Relaxed structures: P63/mmc Ti2AlC(0001) on F-43m BN(111)B

3 cells of Ti2AlC(0001) on 4 of BN(111)B, with [01-10] along [10-1]; the film is strained by −3.4% and −3.4% in the plane and +1.8% along its normal. The learned potential PET-MAD placed the film on the substrate, for up to three pairs of terminations. DFT then relaxed up to 6 Å on each side of the interface, with the rest of the substrate held and the rest of the film rigid, and the same atoms of each slab alone.

The interface (6 Al, 36 B, 6 C, 36 N and 12 Ti atoms), relaxed in r2SCAN+rVV10:
96
Lattice="5.1061 0 0 -2.5531 4.422 0 0 0 44.8" pbc="T T F"
N 2.557 1.48 6.545
B 1.48 0.859 7.625
B 3.628 0.861 7.628
B 2.558 2.717 7.624
B 0.003 2.95 7.873
N 0.002 1.498 8.011
N -1.256 3.677 8.012
N 1.262 3.677 8.008
N 2.554 1.48 8.539
B 0.001 1.476 9.777
B -1.269 3.688 9.777
B 1.279 3.686 9.775
B 2.555 1.478 9.939
N 0.002 0 10.245
N -1.256 2.224 10.333
N 1.258 2.223 10.33
N 0.006 4.404 10.33
B 0 0 11.889
B 2.553 0 11.889
B -1.277 2.211 11.889
B 1.276 2.211 11.889
N 1.277 0.737 12.41
N 3.83 0.737 12.41
N 0 2.948 12.41
N 2.553 2.948 12.41
B 1.277 0.737 13.974
B 3.83 0.737 13.974
B 0 2.948 13.974
B 2.553 2.948 13.974
N 0 1.474 14.495
N 2.553 1.474 14.495
N -1.276 3.685 14.495
N 1.276 3.685 14.495
B 0 1.474 16.058
B 2.553 1.474 16.058
B -1.276 3.685 16.058
B 1.276 3.685 16.058
N 0 0 16.579
N 2.553 0 16.579
N -1.277 2.211 16.579
N 1.276 2.211 16.579
B 0 0 18.143
B 2.553 0 18.143
B -1.277 2.211 18.143
B 1.276 2.211 18.143
N 1.277 0.737 18.664
N 3.83 0.737 18.664
N 0 2.948 18.664
N 2.553 2.948 18.664
B 1.277 0.737 20.227
B 3.83 0.737 20.227
B 0 2.948 20.227
B 2.553 2.948 20.227
N 0 1.474 20.749
N 2.553 1.474 20.749
N -1.276 3.685 20.749
N 1.276 3.685 20.749
B -0.002 1.471 22.316
B 2.558 1.472 22.31
B -1.281 3.686 22.31
B 1.28 3.688 22.314
N -1.269 2.223 22.839
N 1.273 2.214 22.838
N -2.551 4.421 22.815
N -0.006 4.408 22.835
B 5.089 0.008 24.395
B 2.549 0.089 24.387
B 1.376 2.153 24.366
B 3.757 2.172 24.401
N 3.827 0.734 24.844
N 1.268 0.731 24.922
N 2.546 2.96 24.924
Ti -1.31 3.673 26.73
Ti 1.253 2.191 26.769
Ti 3.81 0.724 26.914
C 0.396 0.716 27.996
C 2.947 2.196 27.978
C 0.395 3.663 27.967
Ti 2.087 0.716 29.169
Ti -0.453 2.212 29.176
Ti 2.103 3.656 29.178
Al 3.795 0.717 31.468
Al 1.242 2.191 31.468
Al -1.311 3.665 31.468
Ti 2.096 0.713 33.744
Ti -0.457 2.187 33.744
Ti 2.096 3.661 33.744
C 0.393 0.711 34.921
C 2.946 2.185 34.921
C 0.393 3.659 34.921
Ti 3.797 0.712 36.106
Ti 1.244 2.186 36.106
Ti -1.309 3.66 36.106
Al 2.101 0.711 38.37
Al -0.452 2.185 38.37
Al 2.101 3.659 38.37

The slab of F-43m BN(111)B alone (36 B and 36 N atoms), relaxed in r2SCAN+rVV10:
72
Lattice="5.1061 0 0 -2.5531 4.422 0 0 0 32" pbc="T T F"
N 2.557 1.48 6.842
B 1.48 0.859 7.921
B 3.628 0.861 7.925
B 2.558 2.717 7.92
B 0.003 2.95 8.17
N 0.002 1.498 8.308
N -1.256 3.677 8.309
N 1.262 3.677 8.305
N 2.554 1.48 8.836
B 0.001 1.476 10.074
B -1.269 3.688 10.074
B 1.279 3.686 10.072
B 2.555 1.478 10.236
N 0.002 0 10.542
N -1.256 2.224 10.63
N 1.258 2.223 10.627
N 0.006 4.404 10.627
B 0 0 12.186
B 2.553 0 12.186
B -1.277 2.211 12.186
B 1.276 2.211 12.186
N 1.277 0.737 12.707
N 3.83 0.737 12.707
N 0 2.948 12.707
N 2.553 2.948 12.707
B 1.277 0.737 14.271
B 3.83 0.737 14.271
B 0 2.948 14.271
B 2.553 2.948 14.271
N 0 1.474 14.792
N 2.553 1.474 14.792
N -1.276 3.685 14.792
N 1.276 3.685 14.792
B 0 1.474 16.355
B 2.553 1.474 16.355
B -1.276 3.685 16.355
B 1.276 3.685 16.355
N 0 0 16.876
N 2.553 0 16.876
N -1.277 2.211 16.876
N 1.276 2.211 16.876
B 0 0 18.44
B 2.553 0 18.44
B -1.277 2.211 18.44
B 1.276 2.211 18.44
N 1.277 0.737 18.961
N 3.83 0.737 18.961
N 0 2.948 18.961
N 2.553 2.948 18.961
B 1.277 0.737 20.524
B 3.83 0.737 20.524
B 0 2.948 20.524
B 2.553 2.948 20.524
N 0 1.474 21.045
N 2.553 1.474 21.045
N -1.276 3.685 21.045
N 1.276 3.685 21.045
B 0 1.465 22.62
B 2.553 1.474 22.603
B -1.284 3.69 22.62
B 1.284 3.689 22.62
N 0 0 23.095
N -1.257 2.222 23.14
N 1.257 2.222 23.14
N 0 4.399 23.14
B 0 0 24.699
B 2.553 0.292 24.684
B 1.53 2.064 24.685
B 3.577 2.065 24.684
N 1.266 0.73 25.17
N 3.841 0.731 25.17
N 2.553 2.96 25.169

The strained slab of P63/mmc Ti2AlC(0001) alone (6 Al, 6 C and 12 Ti atoms), relaxed in r2SCAN+rVV10:
24
Lattice="5.1061 0 0 -2.5531 4.422 0 0 0 25.6" pbc="T T F"
Ti 3.793 0.722 7.016
Ti 1.24 2.196 7.016
Ti -1.313 3.67 7.016
C 0.388 0.721 8.186
C 2.941 2.195 8.186
C 0.388 3.669 8.186
Ti 2.091 0.722 9.375
Ti -0.462 2.196 9.375
Ti 2.091 3.67 9.375
Al 3.791 0.722 11.669
Al 1.238 2.196 11.669
Al -1.315 3.671 11.669
Ti 2.091 0.719 13.945
Ti -0.462 2.192 13.945
Ti 2.091 3.667 13.945
C 0.389 0.717 15.121
C 2.942 2.191 15.121
C 0.389 3.665 15.121
Ti 3.793 0.718 16.307
Ti 1.24 2.192 16.307
Ti -1.313 3.666 16.307
Al 2.097 0.716 18.571
Al -0.456 2.191 18.571
Al 2.097 3.665 18.571

The interface (6 Al, 36 B, 6 C, 36 N and 12 Ti atoms), relaxed in r2SCAN+rVV10:
96
Lattice="5.1061 0 0 -2.5531 4.422 0 0 0 44.8" pbc="T T F"
B 0 0.06 7.065
B -1.224 2.182 7.064
B 1.224 2.182 7.063
N 1.231 0.765 7.249
N 2.553 2.948 7.201
N 3.876 0.764 7.252
N 0 2.897 7.25
B 1.286 0.733 8.815
B 3.82 0.733 8.816
B 0 2.959 8.816
B 2.553 2.949 8.911
N -0.001 1.474 9.377
N 2.552 1.474 9.351
N -1.277 3.686 9.351
N 1.275 3.685 9.351
B 0 1.474 10.924
B 2.553 1.474 10.924
B -1.276 3.685 10.924
B 1.276 3.685 10.924
N 0 0 11.445
N 2.553 0 11.445
N -1.277 2.211 11.445
N 1.276 2.211 11.445
B 0 0 13.009
B 2.553 0 13.009
B -1.277 2.211 13.009
B 1.276 2.211 13.009
N 1.277 0.737 13.53
N 3.83 0.737 13.53
N 0 2.948 13.53
N 2.553 2.948 13.53
B 1.277 0.737 15.093
B 3.83 0.737 15.093
B 0 2.948 15.093
B 2.553 2.948 15.093
N 0 1.474 15.614
N 2.553 1.474 15.614
N -1.276 3.685 15.614
N 1.276 3.685 15.614
B 0 1.474 17.178
B 2.553 1.474 17.178
B -1.276 3.685 17.178
B 1.276 3.685 17.178
N 0 0 17.699
N 2.553 0 17.699
N -1.277 2.211 17.699
N 1.276 2.211 17.699
B 0 0 19.262
B 2.553 0 19.262
B -1.277 2.211 19.262
B 1.276 2.211 19.262
N 1.277 0.737 19.784
N 3.83 0.737 19.784
N 0 2.948 19.784
N 2.553 2.948 19.784
B 3.831 0.751 21.341
B -0.011 2.938 21.341
B 2.56 2.945 21.342
B 1.28 0.737 21.363
N 1.266 3.69 21.823
N 0.005 1.466 21.901
N 2.56 1.484 21.867
N -1.275 3.679 21.871
B 1.184 3.733 23.314
B -0.025 1.488 23.537
B 2.581 1.478 23.46
B -1.25 3.664 23.462
N 2.539 0.031 23.94
N -1.257 2.208 24.014
N 1.297 2.249 23.951
N 2.527 4.353 23.962
B 1.861 3.306 24.929
Ti 3.545 0.513 26.196
Ti -1.522 3.45 26.23
Ti 1.049 2.022 26.348
C 0.152 0.501 27.4
C 0.174 3.47 27.438
C 2.733 1.991 27.455
Ti 1.863 0.505 28.613
Ti -0.685 1.98 28.615
Ti 1.879 3.486 28.652
Al 3.57 0.513 30.91
Al 1.017 1.987 30.91
Al -1.536 3.461 30.91
Ti 1.87 0.509 33.186
Ti -0.683 1.984 33.186
Ti 1.87 3.458 33.186
C 0.168 0.508 34.363
C 2.721 1.982 34.363
C 0.168 3.456 34.363
Ti 3.572 0.508 35.548
Ti 1.019 1.982 35.548
Ti -1.534 3.457 35.548
Al 1.876 0.507 37.812
Al -0.677 1.982 37.812
Al 1.876 3.455 37.812

The interface (6 Al, 36 B, 6 C, 36 N and 12 Ti atoms), relaxed in r2SCAN+rVV10:
96
Lattice="5.1061 0 0 -2.5531 4.422 0 0 0 43.2" pbc="T T F"
B 0 0.06 6.512
B -1.224 2.182 6.512
B 1.224 2.182 6.51
N 2.553 2.948 6.648
N 1.231 0.765 6.696
N 3.876 0.764 6.699
N 0 2.897 6.697
B 1.286 0.733 8.262
B 3.82 0.733 8.263
B 0 2.959 8.264
B 2.553 2.949 8.358
N -0.001 1.474 8.824
N 2.552 1.474 8.798
N -1.277 3.686 8.798
N 1.275 3.685 8.798
B 0 1.474 10.371
B 2.553 1.474 10.371
B -1.276 3.685 10.371
B 1.276 3.685 10.371
N 0 0 10.893
N 2.553 0 10.893
N -1.277 2.211 10.893
N 1.276 2.211 10.893
B 0 0 12.456
B 2.553 0 12.456
B -1.277 2.211 12.456
B 1.276 2.211 12.456
N 1.277 0.737 12.977
N 3.83 0.737 12.977
N 0 2.948 12.977
N 2.553 2.948 12.977
B 1.277 0.737 14.54
B 3.83 0.737 14.54
B 0 2.948 14.54
B 2.553 2.948 14.54
N 0 1.474 15.062
N 2.553 1.474 15.062
N -1.276 3.685 15.062
N 1.276 3.685 15.062
B 0 1.474 16.625
B 2.553 1.474 16.625
B -1.276 3.685 16.625
B 1.276 3.685 16.625
N 0 0 17.146
N 2.553 0 17.146
N -1.277 2.211 17.146
N 1.276 2.211 17.146
B 0 0 18.71
B 2.553 0 18.71
B -1.277 2.211 18.71
B 1.276 2.211 18.71
N 1.277 0.737 19.231
N 3.83 0.737 19.231
N 0 2.948 19.231
N 2.553 2.948 19.231
B 1.277 0.735 20.794
B 3.83 0.737 20.793
B -0.002 2.949 20.794
B 2.555 2.95 20.794
N 0.002 1.477 21.314
N 2.55 1.474 21.314
N -1.276 3.685 21.308
N 1.278 3.683 21.314
B -0.019 1.472 22.88
B 2.566 1.459 22.881
B -1.276 3.685 22.883
B 1.283 3.704 22.881
N 0.005 0.01 23.39
N 1.277 2.212 23.412
N 3.82 2.211 23.39
N 0.006 4.414 23.39
B 1.276 2.209 24.913
Al 0.114 0.192 25.319
Al 3.611 2.211 25.323
Al 0.111 4.23 25.324
Ti 1.274 2.204 27.119
Ti 3.827 0.731 27.508
Ti -1.278 3.677 27.508
C 2.12 0.742 28.628
C -0.414 2.206 28.628
C 2.12 3.668 28.631
Ti 0.432 0.746 29.805
Ti 2.961 2.209 29.808
Ti 0.436 3.667 29.808
Al 3.831 0.737 32.106
Al 1.278 2.211 32.106
Al -1.275 3.685 32.106
Ti 0.427 0.736 34.383
Ti 2.98 2.21 34.383
Ti 0.427 3.684 34.383
C 2.129 0.735 35.557
C -0.425 2.209 35.557
C 2.129 3.683 35.557
Ti 3.829 0.735 36.746
Ti 1.276 2.209 36.746
Ti -1.277 3.683 36.746

The strained slab of P63/mmc Ti2AlC(0001) alone (6 Al, 6 C and 12 Ti atoms), relaxed in r2SCAN+rVV10:
24
Lattice="5.1061 0 0 -2.5531 4.422 0 0 0 25.6" pbc="T T F"
Al 0.439 0.744 7.013
Al 2.992 2.218 7.013
Al 0.438 3.692 7.013
Ti 3.841 0.741 9.281
Ti 1.288 2.215 9.281
Ti -1.266 3.689 9.281
C 2.138 0.741 10.465
C -0.415 2.215 10.465
C 2.138 3.689 10.465
Ti 0.437 0.742 11.634
Ti 2.99 2.216 11.634
Ti 0.437 3.69 11.634
Al 3.84 0.742 13.932
Al 1.287 2.216 13.932
Al -1.266 3.69 13.932
Ti 0.436 0.742 16.209
Ti 2.989 2.216 16.209
Ti 0.436 3.689 16.209
C 2.137 0.74 17.383
C -0.416 2.214 17.383
C 2.137 3.688 17.383
Ti 3.837 0.74 18.573
Ti 1.284 2.214 18.573
Ti -1.269 3.688 18.573
